Relaxed surfaces of MnNi2In2 (P-3m1)

Miller indices refer to the conventional cell with roughly a = 4.3 Å, c = 5.2 Å. A slab's termination, or an adsorbate's site, needn't be the most stable one. Unless it was free, the lattice is the bulk crystal's, which may come from another functional.

A (0001) slab (8 In, 4 Mn and 8 Ni atoms), relaxed in r2SCAN:
20
Lattice="4.2314 0 0 0 7.3265 0 0 0 23.2815" pbc="T T F"
In 0 2.456 7.193
In 2.116 6.12 7.193
Ni 2.116 1.241 8.261
Ni 0 4.905 8.261
Mn 0 0 8.908
Mn 2.116 3.664 8.908
Ni 0 2.417 9.772
Ni 2.116 6.08 9.772
In 2.116 1.204 10.8
In 0 4.868 10.8
In 0 2.419 12.482
In 2.116 6.082 12.482
Ni 2.116 1.207 13.51
Ni 0 4.87 13.51
Mn 2.116 3.623 14.373
Mn 0 7.286 14.373
Ni 0 2.382 15.02
Ni 2.116 6.045 15.02
In 2.116 1.167 16.089
In 0 4.83 16.089

A (01-12) slab (20 In, 10 Mn and 20 Ni atoms), relaxed in r2SCAN:
50
Lattice="8.4607 0 0 -0.0368 9.0223 0 0 0 23.1693" pbc="T T F"
In 2.098 0.023 7.151
In 6.329 0.023 7.151
In 2.078 3.138 7.169
In 6.309 3.138 7.169
Mn 2.063 6.052 7.325
Mn 6.294 6.052 7.325
Ni 4.187 4.749 7.358
Ni 8.418 4.749 7.358
Ni 4.17 7.428 7.534
Ni 8.401 7.428 7.534
Ni 2.094 7.609 9.323
Ni 6.324 7.609 9.323
Mn 0.006 0.05 9.363
Mn 4.236 0.05 9.363
In 4.216 3.026 9.355
In 8.446 3.026 9.355
Ni 2.101 1.433 9.466
Ni 6.331 1.433 9.466
In -0.025 5.997 9.602
In 4.205 5.997 9.602
Ni 0.016 1.582 11.466
Ni 4.246 1.582 11.466
Mn 2.114 2.968 11.585
Mn 6.344 2.968 11.585
In 2.101 5.997 11.619
In 6.331 5.997 11.619
In 2.091 8.962 11.55
In 6.321 8.962 11.55
Ni -0.018 4.354 11.703
Ni 4.212 4.354 11.703
In -0.014 8.962 13.567
In 4.216 8.962 13.567
Ni 2.127 4.503 13.703
Ni 6.357 4.503 13.703
In 0.012 2.91 13.814
In 4.243 2.91 13.814
Mn -0.008 5.886 13.806
Mn 4.222 5.886 13.806
Ni 2.097 7.35 13.847
Ni 6.328 7.35 13.847
Ni 0.021 7.531 15.636
Ni 4.251 7.531 15.636
Ni 0.041 1.187 15.812
Ni 4.271 1.187 15.812
Mn 2.128 8.907 15.844
Mn 6.358 8.907 15.844
In 2.15 2.799 16
In 6.38 2.799 16
In 2.13 5.914 16.018
In 6.36 5.914 16.018

A (11-20) slab (20 In, 10 Mn and 20 Ni atoms), relaxed in r2SCAN:
50
Lattice="7.3265 0 0 -0.0798 10.581 0 0 0 22.8029" pbc="T T F"
In 4.886 1.865 7.06
In 2.401 3.425 7.06
In 4.846 7.156 7.06
In 2.361 8.716 7.06
Mn 0 0 7.202
Mn -0.04 5.29 7.202
Ni 2.498 0.702 7.322
Ni 4.788 4.588 7.322
Ni 2.458 5.993 7.322
Ni 4.749 9.879 7.322
Mn 3.663 0 9.348
Ni 6.09 0.741 9.253
In 1.214 1.84 9.274
In 6.073 3.451 9.274
Ni 1.197 4.549 9.253
Mn 3.623 5.29 9.348
Ni 6.05 6.032 9.253
In 1.174 7.13 9.274
In 6.033 8.741 9.274
Ni 1.157 9.84 9.253
Mn 0 0 11.401
Ni 2.406 0.75 11.401
In 4.882 1.82 11.401
In 2.404 3.471 11.401
Ni 4.88 4.54 11.401
Mn -0.04 5.29 11.401
Ni 2.366 6.041 11.401
In 4.842 7.11 11.401
In 2.365 8.761 11.401
Ni 4.84 9.831 11.401
Mn 3.663 0 13.455
In 1.214 1.84 13.529
In 6.073 3.451 13.529
Mn 3.623 5.29 13.455
In 1.174 7.13 13.529
In 6.033 8.741 13.529
Ni 6.09 0.741 13.55
Ni 1.197 4.549 13.55
Ni 6.05 6.032 13.55
Ni 1.157 9.84 13.55
Ni 2.498 0.702 15.481
Ni 4.788 4.588 15.481
Ni 2.458 5.993 15.481
Ni 4.749 9.879 15.481
Mn 0 0 15.601
Mn -0.04 5.29 15.601
In 4.886 1.865 15.743
In 2.401 3.425 15.743
In 4.846 7.156 15.743
In 2.361 8.716 15.743
